Relaxed structures from a DFT study of these cases:
- Sb in place of one Al atom in the top plane of the Al/Sc-terminated Al3Sc(111) surface
- Sb in place of one Al atom 2.5 Å below the Al/Sc-terminated Al3Sc(111) surface
- Sb in place of one Al atom 4.9 Å below the Al/Sc-terminated Al3Sc(111) surface

They can include metastable forms, forms that only their symmetry keeps from distorting, and reference structures, such as a clean host or a free molecule. Many lattices were held, and may come from another functional. Learned potentials proposed many of the starting structures, and made any amorphous part.

A slab (53 Al, 1 Sb and 18 Sc atoms), relaxed in rev-vdW-DF2 with the first 24 atoms held:
72
Lattice="10.0212 0 0 -5.0106 8.6786 0 0 0 25.3" pbc="T T F"
Sc 3.34 0 5.5
Al 8.351 0 5.5
Al 0.835 1.446 5.5
Al 5.846 1.446 5.5
Sc -1.67 2.893 5.5
Al 3.34 2.893 5.5
Al 0.835 4.339 5.5
Al 5.846 4.339 5.5
Al -1.67 5.786 5.5
Sc 3.34 5.786 5.5
Al -4.176 7.232 5.5
Al 0.835 7.232 5.5
Al 1.67 0 7.862
Sc 6.681 0 7.862
Al -0.835 1.446 7.862
Al 4.176 1.446 7.862
Sc 1.67 2.893 7.862
Al 6.681 2.893 7.862
Al -0.835 4.339 7.862
Al 4.175 4.339 7.862
Sc -3.34 5.786 7.862
Al 1.67 5.786 7.862
Al -0.835 7.232 7.862
Al 4.175 7.232 7.862
Sc 0.004 0 10.23
Al 5.023 0.002 10.242
Al 2.504 1.454 10.238
Al 7.518 1.45 10.235
Al 0.007 2.895 10.243
Sc 5.009 2.896 10.23
Al -2.507 4.346 10.243
Al 2.506 4.345 10.234
Sc 0.003 5.79 10.239
Al 5.018 5.788 10.238
Al -2.501 7.236 10.234
Al 2.501 7.244 10.242
Sc 3.346 0.003 12.613
Al 8.344 0.001 12.597
Al 0.838 1.44 12.605
Al 5.851 1.441 12.597
Sc -1.669 2.894 12.625
Al 3.342 2.894 12.603
Al 0.84 4.339 12.603
Al 5.839 4.338 12.605
Al -1.672 5.789 12.603
Sc 3.34 5.792 12.613
Al -4.174 7.234 12.603
Al 0.837 7.234 12.624
Sc 1.678 2.893 14.939
Sc -3.344 5.792 14.938
Al 1.709 0.003 15.019
Sc 6.697 0.028 14.992
Al 4.17 1.436 15.014
Al -0.807 1.466 14.965
Al 6.683 2.927 14.965
Al -0.843 4.325 15.012
Al 4.159 4.374 15.019
Al 1.696 5.789 14.999
Al 4.169 7.221 15.014
Al -0.845 7.256 14.999
Sc 9.993 0.016 17.291
Sc 5.038 2.876 17.291
Sc 0.002 5.789 17.294
Al 2.507 1.437 17.509
Al 0.056 2.958 17.476
Al -2.478 4.421 17.476
Al 5.001 5.782 17.508
Al 2.507 7.107 17.461
Al -0.109 8.617 17.461
Al 2.534 4.33 17.559
Al -2.527 7.253 17.558
Sb 7.499 1.417 17.8

A slab (53 Al, 1 Sb and 18 Sc atoms), relaxed in rev-vdW-DF2 with the first 24 atoms held:
72
Lattice="10.0212 0 0 -5.0106 8.6786 0 0 0 25.3" pbc="T T F"
Sc 3.34 0 5.5
Al 8.351 0 5.5
Al 0.835 1.446 5.5
Al 5.846 1.446 5.5
Sc -1.67 2.893 5.5
Al 3.34 2.893 5.5
Al 0.835 4.339 5.5
Al 5.846 4.339 5.5
Al -1.67 5.786 5.5
Sc 3.34 5.786 5.5
Al -4.176 7.232 5.5
Al 0.835 7.232 5.5
Al 1.67 0 7.862
Sc 6.681 0 7.862
Al -0.835 1.446 7.862
Al 4.176 1.446 7.862
Sc 1.67 2.893 7.862
Al 6.681 2.893 7.862
Al -0.835 4.339 7.862
Al 4.175 4.339 7.862
Sc -3.34 5.786 7.862
Al 1.67 5.786 7.862
Al -0.835 7.232 7.862
Al 4.175 7.232 7.862
Sc -0.001 0.006 10.238
Al 5.019 0.002 10.247
Al 2.5 1.462 10.249
Al 7.519 1.451 10.24
Al 0.005 2.893 10.237
Sc 5.016 2.895 10.238
Al -2.508 4.344 10.237
Al 2.519 4.345 10.228
Sc 0.003 5.791 10.233
Al 5.027 5.789 10.249
Al -2.507 7.247 10.228
Al 2.502 7.241 10.247
Al 0.887 4.332 12.54
Al -1.702 5.827 12.54
Sc 3.34 0.009 12.631
Al 0.834 1.445 12.621
Al 5.847 1.441 12.606
Sc -1.665 2.902 12.644
Al 3.354 2.896 12.62
Al 5.845 4.338 12.621
Sc 3.348 5.79 12.631
Al -4.18 7.246 12.62
Al 0.823 7.211 12.635
Al 3.335 8.677 12.606
Al 1.695 0.012 15.036
Sc 6.682 0.004 14.956
Al 9.18 1.365 15.03
Al 4.148 1.451 15.047
Al 6.613 2.847 15.03
Sc 1.661 2.91 14.955
Al 4.173 4.368 15.037
Sc -3.322 5.787 14.955
Al 4.193 7.211 15.047
Sb -0.854 4.307 15.076
Al 1.787 5.841 15.059
Al -0.847 7.362 15.059
Sc 0.017 0.007 17.331
Sc 5.008 2.911 17.332
Sc 0.01 5.804 17.314
Al 5.001 0.024 17.534
Al 2.52 1.434 17.525
Al 7.541 1.49 17.528
Al 2.514 4.369 17.542
Al 4.993 5.793 17.524
Al 2.53 7.236 17.534
Al -2.485 7.255 17.542
Al 0.033 2.866 17.705
Al 7.475 4.355 17.705

A slab (53 Al, 1 Sb and 18 Sc atoms), relaxed in rev-vdW-DF2 with the first 24 atoms held:
72
Lattice="10.0212 0 0 -5.0106 8.6786 0 0 0 25.3" pbc="T T F"
Sc 3.34 0 5.5
Al 8.351 0 5.5
Al 0.835 1.446 5.5
Al 5.846 1.446 5.5
Sc -1.67 2.893 5.5
Al 3.34 2.893 5.5
Al 0.835 4.339 5.5
Al 5.846 4.339 5.5
Al -1.67 5.786 5.5
Sc 3.34 5.786 5.5
Al -4.176 7.232 5.5
Al 0.835 7.232 5.5
Al 1.67 0 7.862
Sc 6.681 0 7.862
Al -0.835 1.446 7.862
Al 4.176 1.446 7.862
Sc 1.67 2.893 7.862
Al 6.681 2.893 7.862
Al -0.835 4.339 7.862
Al 4.175 4.339 7.862
Sc -3.34 5.786 7.862
Al 1.67 5.786 7.862
Al -0.835 7.232 7.862
Al 4.175 7.232 7.862
Sc -0.001 0.007 10.245
Al 2.501 1.446 10.241
Al 7.517 1.449 10.243
Al -2.455 4.345 10.176
Al 2.507 4.341 10.243
Sc 0.006 5.788 10.245
Al 4.991 5.832 10.176
Al 0.001 8.675 10.241
Al 0.023 2.892 10.259
Sc 5.014 2.898 10.255
Al -2.511 7.222 10.259
Al 2.493 7.251 10.259
Sc 3.343 0.004 12.64
Al 5.854 1.34 12.62
Al 0.813 1.45 12.634
Al 3.245 2.846 12.62
Sc 8.341 2.898 12.642
Al 0.834 4.335 12.625
Sb 5.838 4.325 12.647
Al -1.587 5.834 12.635
Sc 3.35 5.779 12.642
Al 0.85 7.214 12.634
Al -4.175 7.328 12.634
Al 3.338 8.675 12.625
Al -0.832 1.456 15.036
Al 4.184 1.46 15.045
Sc 1.662 2.9 14.978
Sc -3.339 5.788 14.975
Al 1.677 5.793 15.036
Sc 1.681 8.675 14.978
Al 1.714 0.012 15.059
Al -0.848 4.329 15.054
Al 4.174 7.215 15.054
Al -0.846 7.276 15.06
Al 6.764 2.848 15.169
Al 4.096 4.388 15.169
Sc 0.01 0.006 17.331
Sc 0.002 5.797 17.331
Sc 5.015 2.899 17.363
Al 4.995 0.01 17.528
Al 2.522 1.438 17.528
Al -0.025 2.904 17.519
Al 2.528 7.215 17.519
Al 7.532 1.453 17.609
Al -2.489 4.338 17.56
Al 2.504 4.356 17.609
Al 5.002 5.799 17.559
Al -2.492 7.254 17.574
